Relaxed structures from a DFT study of SiC adsorbed on Si-terminated PtSi(011) (axes b < a < c)

They can include metastable forms and reference structures, such as a clean host or a free molecule. Learned potentials proposed many of the starting structures, and made any amorphous part.

A slab (CPt48Si49), relaxed in rev-vdW-DF2 with the first 48 atoms held:
98
Lattice="13.2958 0 0 -5.9615 11.8844 0 0 0 22.5" pbc="T T F"
Si 6.135 1.099 6
Si 12.101 1.52 6
Si 1.321 4.07 6
Si 7.286 4.491 6
Si -3.494 7.041 6
Si 2.472 7.462 6
Si 4.988 10.012 6
Si -2.342 10.433 6
Pt 3.877 0.831 6.859
Pt 8.06 2.352 6.859
Pt -0.938 3.802 6.859
Pt 3.245 5.323 6.859
Pt 7.544 6.773 6.859
Pt -1.569 8.294 6.859
Pt 2.729 9.744 6.859
Pt 6.912 11.265 6.859
Pt 10.164 0.376 7.21
Pt 1.167 1.826 7.21
Pt 5.35 3.347 7.21
Pt 9.648 4.797 7.21
Pt 0.535 6.318 7.21
Pt 4.834 7.768 7.21
Pt -4.279 9.289 7.21
Pt 0.019 10.739 7.21
Si 7.906 0.108 8.069
Si 10.422 2.658 8.069
Si 3.091 3.079 8.069
Si 5.607 5.629 8.069
Si -1.723 6.051 8.069
Si 0.793 8.601 8.069
Si 6.758 9.022 8.069
Si -4.021 11.572 8.069
Si 4.608 0.151 9.099
Si 7.124 2.701 9.099
Si -0.206 3.122 9.099
Si 2.31 5.672 9.099
Si 8.275 6.093 9.099
Si -2.505 8.643 9.099
Si 3.461 9.065 9.099
Si 5.977 11.615 9.099
Pt 0.567 0.984 9.958
Pt 4.866 2.433 9.958
Pt 9.049 3.955 9.958
Pt 0.051 5.405 9.958
Pt 4.234 6.926 9.958
Pt 8.533 8.376 9.958
Pt -0.58 9.897 9.958
Pt 3.719 11.347 9.958
Pt 1.552 7.935 10.209
Pt -3.271 10.88 10.248
Pt 6.962 0.453 10.31
Pt 11.176 1.973 10.266
Pt 2.141 3.445 10.275
Pt 6.346 4.942 10.269
Pt -2.676 6.409 10.267
Pt 5.8 9.385 10.283
Si 2.853 1.296 11.123
Si 8.952 1.635 11.131
Si -1.978 4.266 11.144
Si 6.522 7.239 11.119
Si -0.759 7.665 11.081
Si 7.796 10.558 11.116
Si 4.115 4.593 11.216
Si 1.742 10.202 11.199
Si 0.756 4.525 12.229
Si 3.325 7.129 12.226
Si -0.421 1.231 12.303
Si 5.557 1.606 12.304
Si 8.061 4.184 12.29
Si 9.21 7.583 12.284
Si -1.593 10.14 12.282
Si 4.392 10.535 12.286
Pt 0.93 6.878 12.694
Pt 10.548 0.973 13.042
Pt 5.719 3.946 13.046
Pt -3.919 9.906 13.02
Pt 1.584 2.417 13.052
Pt 10.034 5.381 13.079
Pt 5.259 8.339 13.076
Pt 3.589 0.424 13.203
Pt 7.835 1.887 13.209
Pt -1.209 3.413 13.228
Pt 7.287 6.362 13.194
Pt -1.8 7.854 13.238
Pt 6.693 10.82 13.193
Pt 0.401 11.255 13.161
Pt 2.525 9.3 13.286
Pt 3.031 4.927 13.458
Si 1.3 0.167 14.196
Si 3.857 2.695 14.207
Si 9.799 3.132 14.17
Si -0.898 5.744 14.151
Si 5.048 6.132 14.214
Si 7.528 8.677 14.184
Si 2.69 11.627 14.158
Si 0.002 9.086 14.338
C 1.462 7.992 14.622
Si 1.466 6.17 15.067

A slab (CPt48Si49), relaxed in rev-vdW-DF2 with the first 48 atoms held:
98
Lattice="13.2958 0 0 -5.9615 11.8844 0 0 0 22.5" pbc="T T F"
Si 6.135 1.099 6
Si 12.101 1.52 6
Si 1.321 4.07 6
Si 7.286 4.491 6
Si -3.494 7.041 6
Si 2.472 7.462 6
Si 4.988 10.012 6
Si -2.342 10.433 6
Pt 3.877 0.831 6.859
Pt 8.06 2.352 6.859
Pt -0.938 3.802 6.859
Pt 3.245 5.323 6.859
Pt 7.544 6.773 6.859
Pt -1.569 8.294 6.859
Pt 2.729 9.744 6.859
Pt 6.912 11.265 6.859
Pt 10.164 0.376 7.21
Pt 1.167 1.826 7.21
Pt 5.35 3.347 7.21
Pt 9.648 4.797 7.21
Pt 0.535 6.318 7.21
Pt 4.834 7.768 7.21
Pt -4.279 9.289 7.21
Pt 0.019 10.739 7.21
Si 7.906 0.108 8.069
Si 10.422 2.658 8.069
Si 3.091 3.079 8.069
Si 5.607 5.629 8.069
Si -1.723 6.051 8.069
Si 0.793 8.601 8.069
Si 6.758 9.022 8.069
Si -4.021 11.572 8.069
Si 4.608 0.151 9.099
Si 7.124 2.701 9.099
Si -0.206 3.122 9.099
Si 2.31 5.672 9.099
Si 8.275 6.093 9.099
Si -2.505 8.643 9.099
Si 3.461 9.065 9.099
Si 5.977 11.615 9.099
Pt 0.567 0.984 9.958
Pt 4.866 2.433 9.958
Pt 9.049 3.955 9.958
Pt 0.051 5.405 9.958
Pt 4.234 6.926 9.958
Pt 8.533 8.376 9.958
Pt -0.58 9.897 9.958
Pt 3.719 11.347 9.958
Pt 6.955 0.461 10.263
Pt 11.183 1.989 10.25
Pt 2.135 3.442 10.262
Pt 6.357 4.944 10.255
Pt -2.66 6.394 10.256
Pt 1.545 7.927 10.277
Pt 5.795 9.374 10.254
Pt -3.262 10.886 10.282
Si 2.846 1.309 11.131
Si 8.887 1.717 11.086
Si 4.11 4.634 11.113
Si 6.508 7.236 11.126
Si -0.696 7.595 11.121
Si 7.806 10.525 11.123
Si 1.683 10.213 11.188
Si -1.964 4.262 11.252
Si -0.346 1.226 12.169
Si 4.4 10.487 12.245
Si 5.463 1.659 12.28
Si 8.031 4.223 12.333
Si 0.66 4.642 12.319
Si 3.196 7.22 12.306
Si 9.198 7.617 12.306
Si -1.588 10.188 12.305
Pt 10.633 0.935 12.75
Pt 5.665 4.005 13.001
Pt 10.005 5.456 13.027
Pt 1.502 2.479 13.058
Pt 0.887 6.971 13.066
Pt 5.202 8.361 13.055
Pt -3.901 9.913 13.1
Pt 0.369 11.348 13.079
Pt 3.535 0.484 13.249
Pt 7.739 1.944 13.165
Pt 2.97 4.92 13.187
Pt 7.229 6.398 13.223
Pt -1.783 7.903 13.216
Pt 6.721 10.798 13.22
Pt 2.475 9.444 13.338
Pt -1.297 3.346 13.479
Si -1.064 5.713 14.145
Si 1.241 0.225 14.213
Si 3.807 2.788 14.16
Si 4.931 6.123 14.184
Si 7.495 8.663 14.198
Si 0.152 9.134 14.187
Si 2.777 11.825 14.187
Si 9.725 2.72 14.375
C 10.17 0.925 14.982
Si 12.036 1.188 14.965

A slab (CPt48Si49), relaxed in rev-vdW-DF2 with the first 48 atoms held:
98
Lattice="13.2958 0 0 -5.9615 11.8844 0 0 0 22.5" pbc="T T F"
Si 6.135 1.099 6
Si 12.101 1.52 6
Si 1.321 4.07 6
Si 7.286 4.491 6
Si -3.494 7.041 6
Si 2.472 7.462 6
Si 4.988 10.012 6
Si -2.342 10.433 6
Pt 3.877 0.831 6.859
Pt 8.06 2.352 6.859
Pt -0.938 3.802 6.859
Pt 3.245 5.323 6.859
Pt 7.544 6.773 6.859
Pt -1.569 8.294 6.859
Pt 2.729 9.744 6.859
Pt 6.912 11.265 6.859
Pt 10.164 0.376 7.21
Pt 1.167 1.826 7.21
Pt 5.35 3.347 7.21
Pt 9.648 4.797 7.21
Pt 0.535 6.318 7.21
Pt 4.834 7.768 7.21
Pt -4.279 9.289 7.21
Pt 0.019 10.739 7.21
Si 7.906 0.108 8.069
Si 10.422 2.658 8.069
Si 3.091 3.079 8.069
Si 5.607 5.629 8.069
Si -1.723 6.051 8.069
Si 0.793 8.601 8.069
Si 6.758 9.022 8.069
Si -4.021 11.572 8.069
Si 4.608 0.151 9.099
Si 7.124 2.701 9.099
Si -0.206 3.122 9.099
Si 2.31 5.672 9.099
Si 8.275 6.093 9.099
Si -2.505 8.643 9.099
Si 3.461 9.065 9.099
Si 5.977 11.615 9.099
Pt 0.567 0.984 9.958
Pt 4.866 2.433 9.958
Pt 9.049 3.955 9.958
Pt 0.051 5.405 9.958
Pt 4.234 6.926 9.958
Pt 8.533 8.376 9.958
Pt -0.58 9.897 9.958
Pt 3.719 11.347 9.958
Pt 6.369 4.96 10.25
Pt 6.942 0.461 10.254
Pt 11.182 1.973 10.282
Pt 2.141 3.432 10.263
Pt -2.68 6.413 10.262
Pt 1.544 7.915 10.255
Pt 5.822 9.366 10.255
Pt -3.269 10.898 10.277
Si 8.953 1.613 11.121
Si -1.968 4.28 11.133
Si 4.072 4.689 11.089
Si -0.704 7.605 11.113
Si 1.694 10.208 11.125
Si 7.786 10.566 11.12
Si 2.831 1.3 11.188
Si 6.518 7.233 11.253
Si 5.548 1.577 12.245
Si 8.135 4.201 12.17
Si -0.438 1.278 12.306
Si 0.652 4.631 12.281
Si 3.218 7.195 12.335
Si 9.141 7.613 12.32
Si -1.617 10.191 12.305
Si 4.385 10.592 12.305
Pt 5.82 3.909 12.751
Pt 0.852 6.979 13.002
Pt 5.192 8.431 13.024
Pt 10.545 1.002 13.101
Pt 1.521 2.438 13.08
Pt 9.985 5.45 13.059
Pt -3.927 9.943 13.065
Pt 0.389 11.334 13.054
Pt 7.869 1.885 13.217
Pt -1.276 3.456 13.249
Pt 2.927 4.918 13.169
Pt -1.844 7.891 13.187
Pt 2.416 9.372 13.222
Pt 6.701 10.878 13.216
Pt 3.623 0.531 13.337
Pt 7.184 6.32 13.483
Si 7.416 8.688 14.146
Si 1.301 0.224 14.187
Si 3.927 2.912 14.188
Si 9.723 3.194 14.21
Si -1.006 5.761 14.161
Si 0.117 9.096 14.182
Si 2.681 11.636 14.198
Si 4.912 5.689 14.382
C 5.358 3.893 14.983
Si 7.223 4.164 14.971
